Computed properties of Ti7AlN2 (Fm-3m)

Ti7AlN2 was modelled from Ti7GaN2 (Fm-3m; itself a constructed crystal) by replacing Ga by Al.

r2SCAN: meta-GGA DFT (our DFT code), gave the structure
HSE06: hybrid DFT (our DFT code), at the r2SCAN geometry
PBEsol: plane-wave DFT (our DFT code), relaxed for itself
SevenNet-0: machine-learned potential, relaxed for itself

Computing times, on virtual CPUs of a shared Intel Xeon server
Method | k-points | One run
r2SCAN (our DFT code) | 7×7×7 | 42 s on 1 CPU
r2SCAN (VASP) | 7×7×7 | not given
PBEsol (our DFT code) | 7×7×7 | 26 s on 1 CPU
r2SCAN+SOC (our DFT code) | 7×7×7 | 1.9 min on 4 CPUs
MS1 (VASP) | 7×7×7 | not given
HSE06 (our DFT code) | 7×7×7 | 85 s on 8 CPUs
HSE12s (our DFT code) | 7×7×7 | 83 s on 8 CPUs
SevenNet-0 | n/a | under 1 s on 1 CPU
PBEsol+DMFT (w2dynamics) | 10×10×10 | not given
One run is the wall time to compute the 10-atom cell from scratch, at fixed geometry with those k-points, plus any analysis of its bands, orbitals and charges, which differs between methods. DMFT's k-points and times are for primitive cells, which can have fewer atoms, and one run covers its bands and all the iterations of its loop.

HSE06 tends to make a metal's bands too wide and its moments too large, so a GGA is often nearer to measurement. The density of states is a broadened average over interpolated bands, and can be 20% or more from the value at the Fermi level itself.

The crystal is cubic (Fm-3m). Its primitive cell in POSCAR format:
Ti7AlN2
1.0
0 4.1376 4.1376
4.1376 0 4.1376
4.1376 4.1376 0
N Ti Al
2 7 1
Direct
0.25 0.25 0.25
0.75 0.75 0.75
0 0 0
0.5 0 0
0.5 0 0.5
0 0.5 0.5
0 0.5 0
0.5 0.5 0
0 0 0.5
0.5 0.5 0.5

Formation energy (eV/atom): r2SCAN gives −0.947, PBEsol gives −0.941, SevenNet-0 gives −0.878
Volume per atom (Å³): r2SCAN gives 14.17, PBEsol gives 13.86, SevenNet-0 gives 14.47
Bulk modulus (GPa): PBEsol gives 174, SevenNet-0 gives 125
Density of states at E_F (states/eV per atom): r2SCAN gives 1.00, HSE06 gives 0.86, PBEsol gives 0.99
Shear modulus (GPa): PBEsol gives 83, SevenNet-0 gives 55
Debye temperature from elasticity (K): PBEsol gives 582, SevenNet-0 gives 477
Highest phonon at Γ (cm⁻¹): PBEsol gives 642, SevenNet-0 gives 448

It has no band gap in r2SCAN, and the states at the Fermi level are mainly Ti d. It has none in HSE06 or HSE12s either. Dynamical mean-field theory (PBEsol+DMFT in w2dynamics; U = 4.6 eV and J = 0.57 eV on Ti d; a static U of 6 eV on N p) describes the paramagnet at 600 K. Such results depend on U and J, and some true Mott insulators stay metals. The paramagnet is a Fermi liquid. It has a mass enhancement of 1.3 and no large unscreened d moment.

At 0 K, PBEsol finds an imaginary vibration in a supercell of 80 atoms, which may only come from too few k-points.